Relaxed structures: BaSrGa4O8

In BaSrGa4O8, one Ga atom in 8 was replaced by Zn, Sn or Pb. All runs used one cell of 28 atoms, in which the atoms and the lattice relaxed.

BaSrGa4O8 (Imm2), relaxed in HSE06:
{"group": "Imm2", "cell": {"a": 8.454, "b": 9.292, "c": 5.259}, "sites": [["Ba", "2a", 0, 0, 0.9985], ["Ga", "8e", 0.2067, 0.3324, 0.9659], ["O", "4c", 0.2034, 0, 0.5861], ["O", "4d", 0, 0.323, 0.0734], ["O", "8e", 0.2136, 0.3314, 0.6158], ["Sr", "2b", 0, 0.5, 0.439]]}

BaSrGa4O8 (Imm2), relaxed in r2SCAN0:
{"group": "Imm2", "cell": {"a": 8.408, "b": 9.246, "c": 5.208}, "sites": [["Ba", "2a", 0, 0, 0.0035], ["Ga", "8e", 0.2067, 0.3326, 0.9662], ["O", "4c", 0.203, 0, 0.5848], ["O", "4d", 0, 0.3239, 0.0721], ["O", "8e", 0.2137, 0.331, 0.6151], ["Sr", "2b", 0, 0.5, 0.4411]]}

Zn substituting for Ga in BaSrGa4O8 (Imm2), 1 in 8, spin-polarized, relaxed in r2SCAN:
28
Lattice="-4.2053 -4.6743 -2.619 4.1899 -4.6389 -2.6572 -4.2534 -4.6713 7.9283" pbc="T T T"
O 1.785 -6.211 -3.254
O -1.802 -6.229 -3.225
O -1.689 -9.32 -3.047
Ba 4.176 -4.649 -2.644
Ga -2.464 -7.756 -2.436
Sr -0.017 -4.661 -2.311
O -2.416 -10.918 -0.622
O -2.425 -7.735 -0.595
O -2.497 -4.653 -0.474
O -0.002 -6.325 -0.413
O 0.002 -3.01 -0.401
Ga 1.738 -6.213 0.148
Ga -1.742 -6.212 0.197
Ga -1.735 -3.108 0.182
Sr -4.186 -9.325 0.349
O -1.796 -6.135 2.019
O -1.758 -3.082 2.026
O -1.831 -9.383 2.074
O -4.3 -10.978 2.267
O -4.285 -7.614 2.256
Ba -4.188 -4.692 2.609
Ga -2.555 -10.892 2.836
Zn -2.435 -7.745 2.829
Ga -6.029 -7.804 2.884
O -6.084 -7.794 4.713
O -2.513 -7.767 4.736
O -2.597 -4.665 4.864
Ga -1.837 -6.237 5.476

Zn substituting for Ga in BaSrGa4O8 (Imm2), 1 in 8, spin-polarized, relaxed in PBEsol:
28
Lattice="-4.1682 -4.6403 -2.6208 4.1652 -4.6282 -2.6377 -4.1891 -4.6536 7.9196" pbc="T T T"
O -1.779 -6.174 -3.206
O 1.782 -6.177 -3.226
O -1.643 -9.28 -3.048
Ba 4.149 -4.64 -2.623
Ga -2.429 -7.719 -2.428
Sr -0.001 -4.644 -2.291
O -2.419 -10.848 -0.59
O -2.402 -7.729 -0.582
O -2.5 -4.636 -0.484
O -0.001 -6.306 -0.424
O 0.005 -2.983 -0.42
Ga -1.739 -6.189 0.201
Ga 1.734 -6.196 0.178
Ga -1.729 -3.097 0.19
Sr -4.15 -9.263 0.385
O -1.776 -6.098 2.031
O -1.754 -3.095 2.038
O -1.74 -9.341 2.091
O -4.216 -7.495 2.202
O -4.208 -10.928 2.259
Ba -4.152 -4.676 2.612
Ga -2.461 -10.853 2.849
Zn -2.411 -7.714 2.839
Ga -5.937 -7.744 2.867
O -5.984 -7.779 4.704
O -2.417 -7.774 4.75
O -2.527 -4.651 4.825
Ga -1.782 -6.217 5.485

Zn substituting for Ga in BaSrGa4O8 (Imm2), 1 in 8, spin-polarized, relaxed in r2SCAN0:
28
Lattice="-4.1818 -4.6999 -2.5962 4.1608 -4.6791 -2.5982 -4.1847 -4.715 7.8193" pbc="T T T"
O -1.775 -6.285 -3.165
O 1.755 -6.286 -3.197
O -1.666 -9.393 -2.968
Ga -2.442 -7.819 -2.444
Sr -0.002 -4.663 -2.359
O -2.314 -11.043 -0.607
O -2.428 -7.767 -0.607
O -2.493 -4.682 -0.486
O 0.003 -3.06 -0.42
O -0.012 -6.281 -0.328
Ba -0.016 -9.333 0.004
Ba -0.028 -0.111 -0.005
Ga -1.74 -3.141 0.129
Sr -4.181 -9.415 0.164
Ga 1.741 -6.257 0.15
Ga -1.777 -6.238 0.169
O -1.938 -6.19 1.979
O -1.759 -3.086 1.969
O -1.53 -9.505 2.125
O -4.217 -10.522 2.35
O -4.248 -8.123 2.365
Ga -2.461 -10.893 2.788
Ga -6.078 -7.925 2.822
Zn -2.238 -7.876 2.806
O -6.194 -7.834 4.633
O -2.223 -7.855 4.73
O -2.663 -4.753 4.84
Ga -1.768 -6.256 5.414

Sn substituting for Ga in BaSrGa4O8 (Imm2), 1 in 8, spin-polarized, relaxed in r2SCAN:
28
Lattice="-4.2245 -4.7477 -2.6838 4.1676 -4.6822 -2.7079 -4.2552 -4.6866 7.9927" pbc="T T T"
O 1.782 -6.251 -3.391
O -1.867 -6.298 -3.248
O -1.719 -9.429 -3.063
Ba -4.217 -4.759 -2.558
Ga -2.52 -7.86 -2.5
Sr -0.066 -4.717 -2.356
O -2.491 -11.039 -0.698
O -2.496 -7.756 -0.65
O -0.036 -6.398 -0.477
O -2.511 -4.633 -0.515
O -0.018 -3.093 -0.42
Ga 1.692 -6.264 0.149
Ga -1.778 -6.221 0.082
Ga -1.746 -3.092 0.172
Sr -4.232 -9.413 0.352
O -1.952 -9.633 1.837
O -1.891 -6.088 1.919
O -1.761 -3.053 2.011
O -4.367 -11.207 2.273
O -4.177 -7.764 2.33
Ba -4.235 -4.713 2.545
Ga -2.598 -11.094 2.761
Ga -5.966 -7.856 2.829
Sn -2.222 -7.864 2.88
O -6.125 -7.941 4.668
O -2.46 -4.661 4.804
O -2.659 -7.728 4.891
Ga -1.854 -6.22 5.585

Sn substituting for Ga in BaSrGa4O8 (Imm2), 1 in 8, spin-polarized, relaxed in PBEsol:
28
Lattice="-4.1963 -4.719 -2.6716 4.1499 -4.6595 -2.7019 -4.2345 -4.6762 8.0004" pbc="T T T"
O 1.767 -6.205 -3.365
O -1.847 -6.245 -3.228
O -1.673 -9.384 -3.052
Ga -2.491 -7.819 -2.484
Ba -4.193 -4.729 -2.544
Sr -0.067 -4.697 -2.33
O -2.486 -10.961 -0.665
O -2.477 -7.747 -0.627
O -0.028 -6.394 -0.493
O -2.506 -4.616 -0.529
O -0.017 -3.058 -0.437
Ba -0.067 -9.348 -0.149
Ga -1.766 -6.198 0.096
Ga 1.694 -6.239 0.163
Ga -1.743 -3.079 0.185
Sr -4.202 -9.363 0.382
O -1.887 -9.584 1.87
O -1.863 -6.033 1.936
O -1.747 -3.067 2.029
O -4.334 -11.163 2.257
O -4.169 -7.694 2.315
Ga -2.568 -11.044 2.79
Ga -5.954 -7.818 2.848
Sn -2.222 -7.814 2.897
O -6.091 -7.93 4.692
O -2.475 -4.653 4.796
O -2.614 -7.749 4.927
Ga -1.846 -6.201 5.596

Sn substituting for Ga in BaSrGa4O8 (Imm2), 1 in 8, spin-polarized, relaxed in HSE06:
28
Lattice="-4.2265 -4.7527 -2.69 4.1764 -4.6911 -2.718 -4.2621 -4.6911 8.0181" pbc="T T T"
O 1.796 -6.268 -3.411
O -1.871 -6.309 -3.268
O -1.716 -9.438 -3.072
Ga -2.515 -7.869 -2.507
Ba -4.213 -4.751 -2.545
Sr -0.066 -4.719 -2.358
O -2.48 -11.059 -0.709
O -2.482 -7.764 -0.659
O -0.03 -6.39 -0.468
O -2.504 -4.642 -0.517
O -0.013 -3.11 -0.413
Ga 1.702 -6.27 0.144
Ga -1.775 -6.23 0.086
Ga -1.744 -3.096 0.169
Sr -4.229 -9.427 0.354
O -1.96 -9.636 1.849
O -1.902 -6.11 1.924
O -1.77 -3.052 2.008
O -4.369 -11.225 2.287
O -4.186 -7.784 2.339
Ba -4.238 -4.719 2.583
Ga -2.599 -11.106 2.767
Ga -5.974 -7.867 2.837
Sn -2.241 -7.875 2.889
O -6.132 -7.94 4.677
O -2.461 -4.671 4.825
O -2.662 -7.736 4.893
Ga -1.856 -6.233 5.598

Sn substituting for Ga in BaSrGa4O8 (Imm2), 1 in 8, spin-polarized, relaxed in r2SCAN0:
28
Lattice="-4.2049 -4.73 -2.6716 4.1479 -4.6651 -2.6946 -4.2341 -4.6622 7.9423" pbc="T T T"
O 1.779 -6.233 -3.383
O -1.863 -6.279 -3.241
O -1.721 -9.389 -3.054
Ga -2.507 -7.829 -2.493
Ba -4.195 -4.74 -2.546
Sr -0.065 -4.696 -2.349
O -2.462 -11.001 -0.708
O -2.478 -7.716 -0.657
O -0.036 -6.353 -0.457
O -2.495 -4.613 -0.509
O -0.017 -3.09 -0.408
Ga -1.773 -6.194 0.078
Ga 1.687 -6.235 0.142
Ga -1.738 -3.079 0.164
Sr -4.212 -9.379 0.336
O -1.957 -9.589 1.824
O -1.897 -6.081 1.903
O -1.76 -3.031 1.99
O -4.347 -11.155 2.265
O -4.149 -7.758 2.326
Ba -4.212 -4.692 2.543
Ga -2.59 -11.047 2.733
Ga -5.929 -7.825 2.804
Sn -2.208 -7.838 2.856
O -6.096 -7.896 4.631
O -2.651 -7.678 4.84
O -2.439 -4.638 4.778
Ga -1.846 -6.191 5.543

Pb substituting for Ga in BaSrGa4O8 (Imm2), 1 in 8, spin-polarized, relaxed in r2SCAN:
28
Lattice="-4.2316 -4.7568 -2.688 4.1697 -4.69 -2.7068 -4.2553 -4.7211 8.039" pbc="T T T"
O 1.801 -6.266 -3.417
O -1.866 -6.319 -3.218
O -1.681 -9.466 -2.944
Ga -2.521 -7.885 -2.478
Ba -4.239 -4.791 -2.496
Sr -0.08 -4.724 -2.377
O -2.635 -11.13 -0.684
O -2.51 -7.75 -0.624
O -0.032 -6.406 -0.537
O -2.511 -4.627 -0.528
O -0.007 -3.13 -0.407
Ga -1.757 -6.213 0.064
Ga 1.663 -6.288 0.171
Ga -1.743 -3.094 0.172
Sr -4.243 -9.396 0.378
O -1.858 -9.757 1.819
O -1.841 -5.994 1.887
O -1.754 -3.036 2.009
O -4.365 -11.177 2.302
O -4.266 -7.706 2.324
Ba -4.254 -4.768 2.482
Ga -2.589 -11.154 2.781
Ga -6.038 -7.903 2.843
Pb -2.186 -7.879 2.915
O -6.177 -8.019 4.689
O -2.498 -4.731 4.854
O -2.543 -7.859 5.092
Ga -1.84 -6.252 5.665

Pb substituting for Ga in BaSrGa4O8 (Imm2), 1 in 8, spin-polarized, relaxed in PBEsol:
28
Lattice="-4.2075 -4.7306 -2.6799 4.1515 -4.6674 -2.7016 -4.2347 -4.7043 8.0368" pbc="T T T"
O 1.787 -6.218 -3.396
O -1.853 -6.266 -3.2
O -1.638 -9.423 -2.941
Ga -2.496 -7.847 -2.468
Ba -4.216 -4.763 -2.49
Sr -0.08 -4.703 -2.354
O -2.63 -11.051 -0.661
O -2.493 -7.742 -0.607
O -0.027 -6.396 -0.553
O -2.508 -4.61 -0.542
O -0.006 -3.1 -0.425
Ga -1.749 -6.191 0.074
Ga 1.663 -6.262 0.179
Ga -1.741 -3.08 0.181
Sr -4.221 -9.348 0.398
O -1.812 -9.704 1.833
O -1.825 -5.949 1.898
O -1.742 -3.049 2.023
O -4.337 -11.126 2.282
O -4.256 -7.634 2.299
Ba -4.241 -4.749 2.489
Ga -2.562 -11.099 2.794
Ga -6.021 -7.863 2.85
Pb -2.184 -7.834 2.927
O -6.144 -8.001 4.7
O -2.505 -4.716 4.835
O -2.509 -7.859 5.111
Ga -1.833 -6.227 5.668

Pb substituting for Ga in BaSrGa4O8 (Imm2), 1 in 8, spin-polarized, relaxed in HSE06:
28
Lattice="-4.233 -4.7593 -2.693 4.1811 -4.6997 -2.715 -4.2606 -4.727 8.0661" pbc="T T T"
O 1.819 -6.284 -3.435
O -1.861 -6.33 -3.236
O -1.676 -9.475 -2.947
Ga -2.513 -7.891 -2.482
Ba -4.235 -4.783 -2.484
Sr -0.079 -4.726 -2.373
O -2.619 -11.149 -0.69
O -2.494 -7.76 -0.629
O -0.026 -6.392 -0.524
O -2.501 -4.636 -0.53
O 0 -3.139 -0.398
Ga -1.753 -6.221 0.07
Ga 1.675 -6.298 0.169
Ga -1.739 -3.098 0.168
Sr -4.244 -9.411 0.378
O -1.858 -9.748 1.846
O -1.852 -6.019 1.896
O -1.764 -3.035 2.005
O -4.359 -11.187 2.315
O -4.275 -7.727 2.331
Ba -4.267 -4.783 2.516
Ga -2.583 -11.162 2.79
Ga -6.047 -7.915 2.853
Pb -2.214 -7.886 2.925
O -6.176 -8.012 4.7
O -2.499 -4.745 4.881
O -2.536 -7.874 5.093
Ga -1.835 -6.268 5.681

Pb substituting for Ga in BaSrGa4O8 (Imm2), 1 in 8, spin-polarized, relaxed in r2SCAN0:
28
Lattice="-4.2086 -4.7383 -2.6744 4.149 -4.6728 -2.6943 -4.2337 -4.6966 7.99" pbc="T T T"
O 1.798 -6.249 -3.407
O -1.859 -6.3 -3.212
O -1.682 -9.425 -2.939
Ga -2.506 -7.852 -2.47
Ba -4.214 -4.769 -2.484
Sr -0.079 -4.703 -2.368
O -2.595 -11.087 -0.691
O -2.49 -7.712 -0.631
O -0.033 -6.362 -0.517
O -2.495 -4.609 -0.519
O -0.007 -3.124 -0.395
Ga -1.751 -6.187 0.063
Ga 1.659 -6.259 0.163
Ga -1.733 -3.082 0.166
Sr -4.219 -9.362 0.364
O -1.865 -9.707 1.808
O -1.843 -5.992 1.877
O -1.752 -3.016 1.99
O -4.344 -11.128 2.295
O -4.229 -7.704 2.326
Ba -4.229 -4.745 2.479
Ga -2.58 -11.105 2.755
Ga -5.996 -7.869 2.822
Pb -2.171 -7.853 2.891
O -6.144 -7.971 4.655
O -2.479 -4.704 4.83
O -2.544 -7.805 5.032
Ga -1.834 -6.222 5.622
